Relaxed structures: P-421m AgYTe2(101) on F-43m InP(111)A

2 cells of AgYTe2(101) on 8 of InP(111)A, with [10-1] along [10-1]; the film is strained by +1.2% and −2.1% in the plane and +0.3% along its normal. The learned potential PET-MAD placed the film on the substrate, for up to three pairs of terminations. DFT then relaxed up to 6 Å on each side of the interface, with the rest of the substrate held and the rest of the film rigid, and the same atoms of each slab alone.

The interface (24 Ag, 56 In, 56 P, 48 Te and 24 Y atoms), relaxed in r2SCAN+rVV10:
208
Lattice="8.3241 0 0 0 14.4177 0 0 0 60.48" pbc="T T F"
P 4.209 2.432 7.189
P 8.28 2.431 7.186
P 6.242 5.951 7.186
P 0.047 9.64 7.189
P 4.118 9.639 7.186
P 2.08 13.16 7.186
In 0.385 0.223 8.287
In 3.786 0.215 8.28
In 2.081 3.165 8.286
In 6.245 3.604 8.262
In 4.547 7.432 8.287
In 7.949 7.424 8.28
In 6.243 10.374 8.286
In 2.083 10.813 8.262
P 2.083 3.626 10.797
P 6.245 3.603 10.824
P 0.02 7.197 10.796
P 4.144 7.197 10.797
P 2.083 10.812 10.824
P 6.245 10.835 10.797
P 4.182 14.406 10.796
P 8.306 14.406 10.797
In 6.243 1.217 11.647
In 4.178 4.798 11.647
In 8.311 4.798 11.647
In 2.081 8.426 11.647
In 0.016 12.007 11.647
In 4.149 12.007 11.647
In 2.082 1.201 11.662
In 6.244 8.41 11.662
P 2.081 1.202 14.203
P 6.243 1.202 14.203
P 0 4.806 14.203
P 4.162 4.806 14.203
P 2.081 8.41 14.203
P 6.243 8.41 14.203
P 0 12.015 14.203
P 4.162 12.015 14.203
In 0 2.403 15.052
In 4.162 2.403 15.052
In 2.081 6.007 15.052
In 6.243 6.007 15.052
In 0 9.612 15.052
In 4.162 9.612 15.052
In 2.081 13.216 15.052
In 6.243 13.216 15.052
P 0 2.403 17.601
P 4.162 2.403 17.601
P 2.081 6.007 17.601
P 6.243 6.007 17.601
P 0 9.612 17.601
P 4.162 9.612 17.601
P 2.081 13.216 17.601
P 6.243 13.216 17.601
In 0 0 18.451
In 4.162 0 18.451
In 2.081 3.604 18.451
In 6.243 3.604 18.451
In 0 7.209 18.451
In 4.162 7.209 18.451
In 2.081 10.813 18.451
In 6.243 10.813 18.451
P 0 0 20.999
P 4.162 0 20.999
P 2.081 3.604 20.999
P 6.243 3.604 20.999
P 0 7.209 20.999
P 4.162 7.209 20.999
P 2.081 10.813 20.999
P 6.243 10.813 20.999
In 2.081 1.202 21.849
In 6.243 1.202 21.849
In 0 4.806 21.849
In 4.162 4.806 21.849
In 2.081 8.41 21.849
In 6.243 8.41 21.849
In 0 12.015 21.849
In 4.162 12.015 21.849
P 2.081 1.202 24.398
P 6.243 1.202 24.398
P 0 4.806 24.398
P 4.162 4.806 24.398
P 2.081 8.41 24.398
P 6.243 8.41 24.398
P 0 12.015 24.398
P 4.162 12.015 24.398
In 6.243 5.994 25.121
In 8.322 2.401 25.218
In 2.083 13.206 25.192
In 4.165 2.389 25.276
In 2.073 6.036 25.336
In 4.159 9.608 25.271
In 8.318 9.612 25.253
In 6.252 13.236 25.32
P 6.175 5.846 27.602
P 0.041 2.415 27.748
P 2.103 13.091 27.704
P 4.186 9.595 27.836
P 8.203 9.62 27.811
P 4.091 2.32 27.858
P 2.021 6.201 27.943
P 6.34 13.38 27.91
In 6.229 3.503 28.564
In 2.061 3.714 28.552
In 2.03 10.706 28.598
In 0.252 0.079 28.748
In 8 7.231 28.677
In 6.195 10.949 28.675
In 4.348 7.186 28.754
In 4.069 14.304 28.768
P 6.304 7.482 30.749
P 1.522 0.336 30.993
Ag 4.738 5.612 31.193
Te 2.322 4.249 31.286
Ag 3.431 13.113 31.281
Te 6.485 3.253 31.351
Te 1.853 10.441 31.402
Te 5.814 11.591 31.407
Y 3.81 1.79 32.288
Y 4.5 8.892 32.377
Y 8.146 5.651 32.528
Y 0.253 12.829 32.618
Ag 0.529 1.639 33.273
Te 6.358 0.296 33.6
Te 2.418 7.026 33.747
Ag 0.501 9.02 33.779
Te 6.46 7.444 34.125
Te 2.626 14.161 34.073
Te 4.02 3.269 35.087
Te 0.175 3.921 35.097
Te 4.073 10.509 35.095
Te 0.128 11.307 35.329
Ag 5.912 12.631 35.501
Ag 5.985 5.127 35.746
Y 6.513 1.85 36.219
Y 6.498 9.251 36.392
Y 2.573 5.48 36.647
Y 2.573 12.688 36.647
Ag 3.088 1.872 37.435
Ag 3.088 9.081 37.435
Te 0.63 0.406 37.5
Te 0.63 7.615 37.5
Te 4.984 6.935 37.77
Te 4.984 14.144 37.77
Te 6.558 3.329 39.052
Te 6.558 10.538 39.052
Te 2.592 4.014 39.32
Te 2.592 11.223 39.32
Ag 0.132 5.478 39.386
Ag 0.132 12.687 39.386
Y 0.65 1.869 40.175
Y 0.65 9.078 40.175
Y 5.048 5.48 40.544
Y 5.048 12.688 40.544
Ag 5.563 1.872 41.332
Ag 5.563 9.081 41.332
Te 3.105 0.406 41.397
Te 3.105 7.615 41.397
Te 7.459 6.935 41.667
Te 7.459 14.144 41.667
Te 0.709 3.329 42.949
Te 0.709 10.538 42.949
Te 5.067 4.014 43.217
Te 5.067 11.223 43.217
Ag 2.607 5.478 43.283
Ag 2.607 12.687 43.283
Y 3.124 1.869 44.072
Y 3.124 9.078 44.072
Y 7.522 5.48 44.441
Y 7.522 12.688 44.441
Ag 8.037 1.872 45.229
Ag 8.037 9.081 45.229
Te 5.579 0.406 45.294
Te 5.579 7.615 45.294
Te 1.609 6.935 45.565
Te 1.609 14.144 45.565
Te 3.183 3.329 46.847
Te 3.183 10.538 46.847
Te 7.541 4.014 47.114
Te 7.541 11.223 47.114
Ag 5.081 5.478 47.18
Ag 5.081 12.687 47.18
Y 5.599 1.869 47.969
Y 5.599 9.078 47.969
Y 1.673 5.48 48.338
Y 1.673 12.688 48.338
Te 8.058 0.395 49.09
Ag 2.169 1.91 49.095
Te 8.058 7.604 49.09
Ag 2.169 9.118 49.095
Te 4.075 6.954 49.401
Te 4.075 14.162 49.401
Te 5.787 3.363 50.77
Te 5.787 10.572 50.77
Te 1.681 3.96 51.03
Te 1.681 11.169 51.03
Ag 7.65 5.526 51.071
Ag 7.65 12.735 51.071
Y 8.173 1.578 51.812
Y 8.173 8.787 51.812
Y 4.077 5.61 52.078
Y 4.077 12.819 52.078
Ag 4.73 1.484 52.426
Ag 4.73 8.692 52.426
Te 2.306 0.483 53.214
Te 2.306 7.692 53.214
Te 6.568 6.769 53.346
Te 6.568 13.978 53.346

The strained slab of P-421m AgYTe2(101) alone (24 Ag, 48 Te and 24 Y atoms), relaxed in r2SCAN+rVV10:
96
Lattice="8.3241 0 0 0 14.4177 0 0 0 35.84" pbc="T T F"
Te 1.567 3.138 6.847
Te 1.566 10.345 6.848
Te 5.859 4.072 7.018
Te 5.861 11.276 7.022
Ag 3.414 5.054 7.777
Ag 3.412 12.257 7.776
Y 4.075 1.998 8.145
Y 4.074 9.203 8.146
Y 0.001 5.156 8.426
Y 0.003 12.367 8.425
Ag 0.53 1.927 9.146
Te 6.487 0.339 9.16
Te 6.487 7.547 9.163
Ag 0.526 9.142 9.15
Te 2.377 6.943 9.448
Te 2.382 14.151 9.447
Te 4.101 3.321 10.838
Te 4.099 10.529 10.838
Te 0.101 3.969 11.149
Ag 5.991 5.504 11.117
Te 0.097 11.182 11.149
Ag 5.986 12.715 11.114
Y 6.5 1.784 11.859
Y 6.5 8.994 11.86
Y 2.558 5.464 12.262
Y 2.558 12.673 12.262
Ag 3.073 1.857 13.05
Ag 3.073 9.066 13.05
Te 0.615 0.391 13.115
Te 0.615 7.6 13.115
Te 4.969 6.92 13.385
Te 4.969 14.129 13.385
Te 6.543 3.314 14.668
Te 6.543 10.523 14.668
Te 2.577 3.998 14.935
Te 2.577 11.207 14.935
Ag 0.117 5.463 15.001
Ag 0.117 12.672 15.001
Y 0.635 1.854 15.79
Y 0.635 9.062 15.79
Y 5.033 5.464 16.159
Y 5.033 12.673 16.159
Ag 5.548 1.857 16.947
Ag 5.548 9.066 16.947
Te 3.09 0.391 17.012
Te 3.09 7.6 17.012
Te 7.444 6.92 17.283
Te 7.444 14.129 17.283
Te 0.694 3.314 18.565
Te 0.694 10.523 18.565
Te 5.052 3.998 18.832
Te 5.052 11.207 18.832
Ag 2.592 5.463 18.898
Ag 2.592 12.672 18.898
Y 3.109 1.854 19.687
Y 3.109 9.062 19.687
Y 7.507 5.464 20.056
Y 7.507 12.673 20.056
Ag 8.023 1.857 20.844
Ag 8.023 9.066 20.844
Te 5.564 0.391 20.909
Te 5.564 7.6 20.909
Te 1.594 6.92 21.18
Te 1.594 14.129 21.18
Te 3.168 3.314 22.462
Te 3.168 10.523 22.462
Te 7.526 3.998 22.729
Te 7.526 11.207 22.729
Ag 5.066 5.463 22.796
Ag 5.066 12.672 22.796
Y 5.584 1.854 23.584
Y 5.584 9.062 23.584
Y 1.658 5.464 23.954
Y 1.658 12.673 23.954
Te 8.043 0.379 24.706
Ag 2.154 1.894 24.71
Te 8.043 7.588 24.706
Ag 2.154 9.103 24.71
Te 4.06 6.938 25.016
Te 4.06 14.147 25.016
Te 5.772 3.347 26.385
Te 5.772 10.556 26.385
Te 1.666 3.944 26.645
Te 1.666 11.153 26.645
Ag 7.635 5.51 26.686
Ag 7.635 12.719 26.686
Y 8.158 1.563 27.427
Y 8.158 8.771 27.427
Y 4.062 5.594 27.694
Y 4.062 12.803 27.694
Ag 4.715 1.468 28.041
Ag 4.715 8.677 28.041
Te 2.291 0.468 28.83
Te 2.291 7.677 28.83
Te 6.553 6.754 28.961
Te 6.553 13.963 28.961

The interface (24 Ag, 56 In, 56 P, 48 Te and 24 Y atoms), relaxed in r2SCAN+rVV10:
208
Lattice="8.3241 0 0 0 14.4177 0 0 0 60.48" pbc="T T F"
In 2.091 1.187 6.794
In 6.253 8.396 6.794
P 2.079 6.005 7.872
P 6.241 13.214 7.872
P 0.12 2.329 8.081
P 4.055 2.339 8.089
P 6.247 6.134 8.093
P 4.282 9.538 8.081
P 8.217 9.548 8.089
P 2.084 13.343 8.093
In 6.249 3.601 8.606
In 2.087 10.81 8.606
In 2.083 3.769 9.016
In 0.148 7.127 9.02
In 4.015 7.119 9.017
In 6.245 10.978 9.016
In 4.31 14.336 9.02
In 8.177 14.328 9.017
P 6.243 3.603 11.3
P 2.081 10.812 11.3
P 2.084 3.61 11.545
P 0.004 7.207 11.546
P 4.159 7.205 11.544
P 6.246 10.818 11.545
P 4.166 14.416 11.546
P 8.321 14.414 11.544
In 2.081 1.202 12.314
In 6.243 1.202 12.314
In 0 4.806 12.314
In 4.162 4.806 12.314
In 2.081 8.41 12.314
In 6.243 8.41 12.314
In 0 12.015 12.314
In 4.162 12.015 12.314
P 2.081 1.202 14.863
P 6.243 1.202 14.863
P 0 4.806 14.863
P 4.162 4.806 14.863
P 2.081 8.41 14.863
P 6.243 8.41 14.863
P 0 12.015 14.863
P 4.162 12.015 14.863
In 0 2.403 15.712
In 4.162 2.403 15.712
In 2.081 6.007 15.712
In 6.243 6.007 15.712
In 0 9.612 15.712
In 4.162 9.612 15.712
In 2.081 13.216 15.712
In 6.243 13.216 15.712
P 0 2.403 18.261
P 4.162 2.403 18.261
P 2.081 6.007 18.261
P 6.243 6.007 18.261
P 0 9.612 18.261
P 4.162 9.612 18.261
P 2.081 13.216 18.261
P 6.243 13.216 18.261
In 0 0 19.11
In 4.162 0 19.11
In 2.081 3.604 19.11
In 6.243 3.604 19.11
In 0 7.209 19.11
In 4.162 7.209 19.11
In 2.081 10.813 19.11
In 6.243 10.813 19.11
P 0 0 21.659
P 4.162 0 21.659
P 2.081 3.604 21.659
P 6.243 3.604 21.659
P 0 7.209 21.659
P 4.162 7.209 21.659
P 2.081 10.813 21.659
P 6.243 10.813 21.659
In 2.081 1.202 22.509
In 6.243 1.202 22.509
In 0 4.806 22.509
In 4.162 4.806 22.509
In 2.081 8.41 22.509
In 6.243 8.41 22.509
In 0 12.015 22.509
In 4.162 12.015 22.509
P 2.077 1.228 25.028
P 2.082 8.438 25.036
P 6.248 1.194 25.055
P 4.143 4.823 25.069
P 8.282 4.828 25.095
P 6.213 8.397 25.066
P 4.161 12.017 25.089
P 8.294 12.032 25.065
In 4.169 2.405 25.871
In 8.32 2.393 25.943
In 2.066 6.052 25.919
In 8.303 9.607 25.854
In 2.055 13.253 25.9
In 6.179 6.024 26.034
In 4.154 9.595 25.988
In 6.239 13.236 26.012
P 8.31 9.586 28.434
P 0.051 2.081 28.486
P 4.165 2.393 28.466
P 2.35 6.185 28.482
P 1.748 13.398 28.453
In 1.939 3.705 28.634
P 4.119 9.338 28.569
In 2.186 10.928 28.636
P 6.439 13.367 28.635
In 4.089 14.244 28.631
P 5.99 6.109 28.679
In 0.003 7.014 28.68
In 6.429 3.618 28.844
In 6.098 10.87 28.842
Te 2.055 4.161 31.685
Te 2.069 11.405 31.681
Te 6.438 3.17 31.87
Te 6.44 10.356 31.852
Ag 3.898 9.332 32.099
Ag 3.919 2.207 32.319
Y 4.657 5.423 32.546
Y 4.659 12.526 32.726
Y 0.613 1.993 33.139
Y 0.627 9.242 33.157
Te 7.046 6.95 33.814
Te 7.019 14.158 33.856
Ag 1.092 5.444 33.982
Ag 1.063 12.645 33.981
Te 3.025 0.337 34.121
Te 3.045 7.577 34.073
Te 4.622 4.051 35.403
Te 4.662 11.218 35.466
Ag 6.475 1.862 35.752
Te 0.644 3.292 35.819
Ag 6.523 9.015 35.752
Te 0.654 10.51 35.839
Y 7.041 5.499 36.518
Y 7.06 12.722 36.545
Y 3.145 1.861 36.913
Y 3.145 9.07 36.913
Ag 3.66 5.468 37.701
Ag 3.66 12.677 37.701
Te 1.202 6.934 37.766
Te 1.202 14.143 37.766
Te 5.556 0.405 38.036
Te 5.556 7.614 38.036
Te 7.13 4.011 39.318
Te 7.13 11.22 39.318
Te 3.164 3.327 39.586
Te 3.164 10.536 39.586
Ag 0.704 1.862 39.652
Ag 0.704 9.071 39.652
Y 1.221 5.471 40.441
Y 1.221 12.68 40.441
Y 5.619 1.861 40.81
Y 5.619 9.07 40.81
Ag 6.134 5.468 41.598
Ag 6.134 12.677 41.598
Te 3.676 6.934 41.663
Te 3.676 14.143 41.663
Te 8.03 0.405 41.934
Te 8.03 7.614 41.934
Te 1.28 4.011 43.216
Te 1.28 11.22 43.216
Ag 3.178 1.862 43.549
Te 5.638 3.327 43.483
Ag 3.178 9.071 43.549
Te 5.638 10.536 43.483
Y 3.696 5.471 44.338
Y 3.696 12.68 44.338
Y 8.094 1.861 44.707
Y 8.094 9.07 44.707
Ag 0.285 5.468 45.495
Ag 0.285 12.677 45.495
Te 6.151 6.934 45.56
Te 6.151 14.143 45.56
Te 2.181 0.405 45.831
Te 2.181 7.614 45.831
Te 3.755 4.011 47.113
Te 3.755 11.22 47.113
Ag 5.653 1.862 47.447
Te 8.113 3.327 47.38
Ag 5.653 9.071 47.447
Te 8.113 10.536 47.38
Y 6.17 5.471 48.235
Y 6.17 12.68 48.235
Y 2.244 1.861 48.605
Y 2.244 9.07 48.605
Ag 2.741 5.431 49.361
Te 0.306 6.946 49.357
Ag 2.741 12.64 49.361
Te 0.306 14.154 49.357
Te 4.647 0.387 49.667
Te 4.647 7.596 49.667
Te 6.358 3.978 51.036
Te 6.358 11.187 51.036
Ag 8.222 1.815 51.337
Te 2.252 3.381 51.296
Ag 8.222 9.024 51.337
Te 2.252 10.589 51.296
Y 0.42 5.762 52.078
Y 0.42 12.971 52.078
Y 4.648 1.731 52.345
Y 4.648 8.94 52.345
Ag 5.301 5.857 52.693
Ag 5.301 13.066 52.693
Te 2.878 6.857 53.481
Te 2.878 14.066 53.481
Te 7.139 0.571 53.612
Te 7.139 7.78 53.612
